Relaxed point defects in K3Cu3Sb2 (R-3m)

Each is one defect in a periodic cell, named by the atoms that it adds and removes. Nearby atoms may have rearranged, and its site needn't be the most stable one. Unless it was free, the lattice is the bulk crystal's, which may come from another functional.

One Cu vacancy (Cu23K24Sb16, net moment 0.6 μB), relaxed in r2SCAN:
63
Lattice="5.9887 10.3727 0 5.9887 -10.3727 0 0 27.6606 -14.5038" pbc="T T T"
Cu 4.502 19.901 -14.483
Cu 7.475 30.273 -14.483
Cu 7.212 20.124 -14.347
Cu 4.765 30.496 -14.347
Sb 2.994 29.427 -12.961
K 6.07 17.264 -12.708
Sb 2.994 19.006 -12.673
K 2.994 22.518 -12.729
K 5.908 27.636 -12.708
Sb 6.071 24.163 -12.622
Sb 11.895 24.163 -12.622
K 8.983 22.458 -12.538
K 2.994 15.6 -10.889
K 0.049 20.74 -10.884
K 5.939 20.74 -10.884
K 2.994 25.897 -10.876
K 8.983 19.02 -9.261
K 5.965 13.836 -9.085
Sb 6.046 17.314 -9.117
Sb 11.92 17.314 -9.117
Sb 2.994 22.48 -9.084
K 6.013 24.209 -9.085
Sb 2.994 12.033 -8.989
K 2.994 18.995 -9.038
Cu 5.989 8.644 -7.252
Cu 4.641 11.141 -7.306
Cu 2.994 13.83 -7.252
Cu 8.983 13.83 -7.252
Cu 7.5 16.425 -7.26
Cu 10.466 16.425 -7.26
Cu 5.989 19.017 -7.252
Cu 7.336 21.513 -7.306
Cu 7.336 6.147 -7.198
Cu 7.5 11.235 -7.244
Cu 10.466 11.235 -7.244
Cu 4.641 16.52 -7.198
K 2.994 8.666 -5.465
Sb 2.994 15.628 -5.515
K 6.013 3.452 -5.419
Sb 2.994 5.181 -5.419
Sb 6.046 10.347 -5.387
Sb 11.92 10.347 -5.387
K 5.965 13.824 -5.419
K 8.983 8.64 -5.243
K 2.994 1.763 -3.628
K 0.049 6.921 -3.62
K 5.939 6.921 -3.62
K 2.994 12.061 -3.614
K 8.983 5.203 -1.965
Sb 6.071 3.498 -1.882
Sb 11.895 3.498 -1.882
K 5.908 0.024 -1.796
K 2.994 5.142 -1.775
Sb 2.994 8.654 -1.831
K 6.07 10.397 -1.796
Sb 2.994 -1.766 -1.542
Cu 4.765 -2.836 -0.156
Cu 7.212 7.537 -0.156
Cu 5.989 -5.186 0
Cu 7.475 -2.613 -0.021
Cu 8.983 0 0
Cu 5.989 5.186 0
Cu 4.502 7.76 -0.021
